Relaxed structures from a DFT study of AlMe2Cl adsorbed on bare In0.5Ga0.5As(110)

They can include metastable forms and reference structures, such as a clean host or a free molecule. Learned potentials proposed many of the starting structures, and made any amorphous part.

A slab (AlAs30C2ClGa15H6In15), relaxed in r2SCAN+rVV10 with the first 24 atoms held:
70
Lattice="10.1604 0 0 -0.0606 14.3474 0 0 0 30" pbc="T T F"
As 9.29 2.441 5
As 2.495 7.223 5.001
As 5.863 12.005 5.002
As 2.868 0.101 5.187
As 6.235 4.884 5.186
As 9.6 9.665 5.185
In 0.324 0.246 5.726
In 3.692 5.027 5.726
In 7.057 9.808 5.729
Ga 7.025 2.679 5.833
Ga 0.23 7.46 5.834
Ga 3.598 12.243 5.835
As 5.894 1.146 7.337
In 0.028 3.471 7.277
As 9.26 5.927 7.338
In 3.393 8.253 7.279
As 2.467 10.711 7.339
In 6.761 13.036 7.279
Ga 3.418 1.101 7.382
Ga 6.785 5.884 7.382
Ga -0.008 10.668 7.379
As 2.648 3.445 7.492
As 6.013 8.226 7.495
As 9.381 13.01 7.493
As 5.928 4.774 9.443
As 9.294 9.548 9.432
As 2.502 14.327 9.439
In 6.838 2.319 9.482
As 9.463 2.267 9.524
Ga 3.446 4.695 9.483
In 0.054 7.092 9.484
As 2.678 7.054 9.533
Ga 6.811 9.46 9.494
As 6.047 11.832 9.537
In 3.419 11.867 9.492
Ga 0.021 14.255 9.481
Ga 0.119 3.518 11.502
As 2.568 3.551 11.476
As 5.903 8.289 11.485
As 9.269 13.069 11.463
As 6.053 1.009 11.621
As 9.431 5.826 11.631
Ga 3.438 8.21 11.605
As 2.644 10.565 11.628
Ga 6.8 13.009 11.601
In 3.423 1.08 11.691
In 6.793 5.824 11.723
In 0.015 10.605 11.699
Ga 3.706 12.138 13.129
Ga 6.992 2.62 13.156
Ga 0.328 7.359 13.223
In 0.37 0.135 13.255
In 7.038 9.806 13.251
In 3.522 4.939 13.469
As 9.402 2.47 13.58
As 2.693 7.396 13.787
As 6.046 12.154 13.789
As 6.094 4.664 14.007
As 9.502 9.448 13.983
As 2.764 14.208 13.991
H 9.121 5.8 14.67
Cl 2.336 3.515 15.369
C 9.756 5.601 15.541
H 0.508 6.21 15.498
Al 0.077 3.692 15.643
H 9.191 5.946 16.411
H 0.055 1.56 17.075
C 9.802 2.567 17.173
H 8.719 2.465 17.295
H 0.034 2.988 18.104

A slab (AlAs30C2ClGa15H6In15), relaxed in r2SCAN+rVV10 with the first 24 atoms held:
70
Lattice="10.1604 0 0 -0.0606 14.3474 0 0 0 30" pbc="T T F"
As 9.29 2.441 5
As 2.495 7.223 5.001
As 5.863 12.005 5.002
As 2.868 0.101 5.187
As 6.235 4.884 5.186
As 9.6 9.665 5.185
In 0.324 0.246 5.726
In 3.692 5.027 5.726
In 7.057 9.808 5.729
Ga 7.025 2.679 5.833
Ga 0.23 7.46 5.834
Ga 3.598 12.243 5.835
As 5.894 1.146 7.337
In 0.028 3.471 7.277
As 9.26 5.927 7.338
In 3.393 8.253 7.279
As 2.467 10.711 7.339
In 6.761 13.036 7.279
Ga 3.418 1.101 7.382
Ga 6.785 5.884 7.382
Ga -0.008 10.668 7.379
As 2.648 3.445 7.492
As 6.013 8.226 7.495
As 9.381 13.01 7.493
As 5.928 4.774 9.443
As 9.294 9.548 9.432
As 2.501 14.328 9.438
In 6.837 2.319 9.482
As 9.462 2.268 9.524
Ga 3.445 4.695 9.483
In 0.054 7.091 9.485
As 2.678 7.054 9.533
Ga 6.811 9.46 9.494
As 6.046 11.832 9.537
In 3.419 11.867 9.491
Ga 0.021 14.255 9.481
Ga 0.118 3.518 11.502
As 2.567 3.551 11.476
As 5.904 8.29 11.484
As 9.268 13.069 11.462
As 6.052 1.01 11.621
As 9.43 5.826 11.633
Ga 3.438 8.211 11.604
As 2.644 10.565 11.627
Ga 6.8 13.01 11.601
In 3.422 1.08 11.691
In 6.793 5.824 11.723
In 0.014 10.605 11.698
Ga 3.706 12.139 13.129
Ga 6.99 2.62 13.156
Ga 0.328 7.36 13.224
In 0.369 0.134 13.253
In 7.037 9.807 13.25
In 3.521 4.941 13.467
As 9.4 2.47 13.579
As 2.694 7.398 13.785
As 6.045 12.155 13.788
As 6.093 4.664 14.006
As 9.502 9.45 13.983
As 2.763 14.208 13.991
H 9.089 5.795 14.684
Cl 2.334 3.517 15.368
H 0.51 6.203 15.449
C 9.755 5.602 15.533
Al 0.075 3.694 15.641
H 9.228 5.962 16.421
H 0.044 1.564 17.08
C 9.799 2.575 17.175
H 8.716 2.482 17.304
H 0.038 2.998 18.102

A slab (AlAs30C2ClGa15H6In15), relaxed in r2SCAN+rVV10 with the first 24 atoms held:
70
Lattice="10.1604 0 0 -0.0606 14.3474 0 0 0 30" pbc="T T F"
As 9.29 2.441 5
As 2.495 7.223 5.001
As 5.863 12.005 5.002
As 2.868 0.101 5.187
As 6.235 4.884 5.186
As 9.6 9.665 5.185
In 0.324 0.246 5.726
In 3.692 5.027 5.726
In 7.057 9.808 5.729
Ga 7.025 2.679 5.833
Ga 0.23 7.46 5.834
Ga 3.598 12.243 5.835
As 5.894 1.146 7.337
In 0.028 3.471 7.277
As 9.26 5.927 7.338
In 3.393 8.253 7.279
As 2.467 10.711 7.339
In 6.761 13.036 7.279
Ga 3.418 1.101 7.382
Ga 6.785 5.884 7.382
Ga -0.008 10.668 7.379
As 2.648 3.445 7.492
As 6.013 8.226 7.495
As 9.381 13.01 7.493
As 5.929 4.762 9.438
As 9.295 9.557 9.441
As 2.5 14.33 9.434
In 6.846 2.301 9.49
As 9.474 2.268 9.536
Ga 3.448 4.689 9.48
As 2.668 7.049 9.525
In 0.043 7.101 9.483
Ga 6.813 9.478 9.484
As 6.045 11.837 9.533
In 3.422 11.874 9.486
Ga 0.017 14.242 9.493
As 2.535 3.503 11.462
Ga 3.486 8.3 11.503
As 5.935 8.333 11.476
As 9.27 13.072 11.483
As 6.072 1 11.627
Ga 0.067 3.444 11.6
As 9.42 5.792 11.622
As 2.637 10.608 11.633
Ga 6.804 12.993 11.605
In 3.442 1.04 11.7
In 6.789 5.862 11.69
In 0 10.607 11.722
Ga 7.134 2.574 13.129
In 0.304 0.242 13.25
Ga 0.198 7.403 13.156
Ga 3.696 12.141 13.224
In 3.736 4.916 13.253
In 6.891 9.723 13.467
As 2.608 7.252 13.58
As 9.473 2.59 13.787
As 6.061 12.179 13.787
As 6.191 4.642 13.99
As 9.462 9.448 14.005
As 2.708 14.23 13.984
H 2.323 10.577 14.679
Cl 5.707 8.296 15.364
C 2.965 10.378 15.545
H 3.875 10.988 15.496
Al 3.449 8.47 15.643
H 2.405 10.722 16.42
H 3.435 6.333 17.069
C 3.022 7.34 17.173
H 1.941 7.239 17.305
H 3.424 7.759 18.101
